Relaxed structures: Ge/In0.3125Ga0.6875As0.6875Sb0.3125 on In0.3125Al0.25Ga0.4375As(110)

Each layer is strained to the substrate's lattice, and an alloy is one quasirandom cell.

Bulk In0.3125Ga0.6875As0.6875Sb0.3125, strained in its (110) plane (11 As, 11 Ga, 5 In and 5 Sb atoms), relaxed in r2SCAN+rVV10:
32
Lattice="8.1897 0 0 0 11.582 0 0 0 8.5204" pbc="T T T"
Ga 3.988 0.13 1.044
As 6.117 4.33 0.986
As 2.154 10.168 0.968
In 0.113 0.134 1.05
As 2.082 4.251 1.096
Ga 0.024 5.629 1.055
Ga 4.08 5.699 1.14
Sb 6.05 10.174 1.181
In 6.094 2.828 3.108
As 3.947 1.365 3.193
As 0.135 1.538 3.203
Ga 2.089 2.93 3.205
As 4.121 7.095 3.192
Sb 8.135 7.136 3.203
In 2.146 8.777 3.186
Ga 6.009 8.631 3.29
Ga 3.982 5.76 5.238
As 6.022 10.207 5.191
In 0.004 0.079 5.339
Ga 4.056 0.078 5.34
As 2.099 4.238 5.299
Ga 0.148 5.676 5.343
Sb 6.125 4.33 5.407
As 2.137 10.172 5.427
In 6.119 8.768 7.344
Ga 2.101 2.947 7.45
As 4.078 1.455 7.461
As 0.007 1.637 7.455
Ga 6.082 2.877 7.547
Sb 3.988 7.108 7.456
Sb 0.132 7.172 7.461
Ga 2.104 8.83 7.47

A superlattice of the two layers (22 As, 22 Ga, 64 Ge, 10 In and 10 Sb atoms), relaxed in r2SCAN:
128
Lattice="8.1897 0 0 0 11.582 0 0 0 32.8812" pbc="T T T"
Ge 4.079 0.071 1.013
Ge 2.055 4.312 0.954
Ge 6.136 4.329 1.002
Ge 2.047 10.239 0.971
Ge 6.153 10.303 1.012
Ge 0.025 0.088 1.055
Ge 0.012 5.721 1.064
Ge 4.085 5.718 1.087
Ge 2.045 8.753 2.943
Ge 6.148 8.766 2.944
Ge 0.008 1.561 3.013
Ge 4.093 1.561 2.982
Ge 2.049 2.96 3
Ge 6.146 2.963 3.027
Ge 0 7.319 2.951
Ge 4.098 7.335 2.953
Ge 4.096 0.044 4.937
Ge 2.047 10.201 4.947
Ge 0.001 0.046 4.952
Ge 6.142 4.446 4.98
Ge 2.05 4.454 4.958
Ge 4.099 5.877 4.953
Ge 8.188 5.873 4.955
Ge 6.145 10.198 4.956
Ge 0.001 1.536 6.921
Ge 4.094 1.531 6.923
Ge 2.049 2.968 6.934
Ge 6.141 2.964 6.943
Ge 0.001 7.326 6.943
Ge 4.094 7.326 6.944
Ge 2.049 8.75 6.943
Ge 6.142 8.747 6.949
Ge 0 0.072 8.898
Ge 4.094 0.071 8.917
Ge 2.049 4.421 8.936
Ge 6.139 4.425 8.928
Ge 0 5.852 8.921
Ge 4.093 5.857 8.925
Ge 2.046 10.23 8.917
Ge 6.143 10.23 8.917
Ge 4.098 1.523 10.917
Ge 8.186 1.524 10.882
Ge 2.047 2.944 10.923
Ge 6.142 2.955 10.904
Ge 4.094 7.349 10.893
Ge 8.188 7.336 10.89
Ge 2.042 8.768 10.904
Ge 6.145 8.772 10.904
Ge 4.094 0.072 12.923
Ge 8.189 0.089 12.88
Ge 2.054 4.458 12.877
Ge 6.134 4.463 12.851
Ge 0.007 5.869 12.864
Ge 4.087 5.868 12.854
Ge 2.043 10.236 12.897
Ge 6.146 10.225 12.906
Ge 8.188 1.609 14.812
Ge 2.064 2.977 14.847
Ge 6.113 2.958 14.785
Ge 6.135 8.614 14.787
Ge 2.065 8.676 14.815
Ge 4.083 1.533 14.921
Ge 0.021 7.249 14.893
Ge 4.081 7.239 14.885
As 6.125 4.355 16.799
Ga 0.008 5.717 16.807
As 2.155 10.076 16.826
In 0.086 0.042 16.858
Ga 4.01 0.065 16.888
Ga 4.09 5.79 16.872
As 2.069 4.315 16.953
Sb 6.044 10.021 16.993
In 6.098 2.767 18.894
As 3.952 1.286 19.037
As 0.133 1.453 19.015
Ga 2.087 2.866 19.011
As 4.116 7.009 19.043
Sb 8.132 7.064 19.06
Ga 5.998 8.538 19.149
In 2.147 8.698 19.056
As 6.021 10.157 21.009
As 2.099 4.138 21.131
Ga 3.98 5.662 21.074
In 0.007 0.025 21.18
Ga 4.055 0.024 21.19
Sb 6.13 4.237 21.223
Ga 0.155 5.582 21.179
As 2.139 10.115 21.272
In 6.119 8.695 23.148
As 4.08 1.377 23.311
As 0.007 1.551 23.313
Ga 2.098 2.859 23.288
Sb 3.99 7.029 23.281
Sb 0.13 7.093 23.286
Ga 2.104 8.751 23.299
Ga 6.085 2.796 23.375
As 6.118 4.25 25.332
As 2.155 10.082 25.322
In 0.107 0.042 25.429
Ga 3.99 0.044 25.403
As 2.078 4.179 25.433
Ga 0.02 5.553 25.401
Ga 4.082 5.618 25.487
Sb 6.046 10.076 25.523
As 3.946 1.298 27.532
In 6.097 2.754 27.462
Ga 2.087 2.86 27.536
In 2.147 8.677 27.526
As 0.137 1.461 27.579
As 4.121 6.986 27.552
Sb 8.134 7.039 27.56
Ga 6.005 8.528 27.63
As 6.019 10.119 29.504
As 2.095 4.133 29.648
Ga 3.989 5.664 29.615
Ga 0.142 5.57 29.697
In 0.006 11.558 29.704
Ga 4.059 11.571 29.657
Sb 6.131 4.211 29.794
As 2.145 10.079 29.751
As 4.092 1.378 31.774
Ga 2.082 2.87 31.816
Sb 4.004 7.141 31.77
Sb 0.104 7.165 31.756
In 6.13 8.848 31.763
As 0.006 1.462 31.893
Ga 2.074 8.844 31.864
Ga 6.112 2.797 31.976
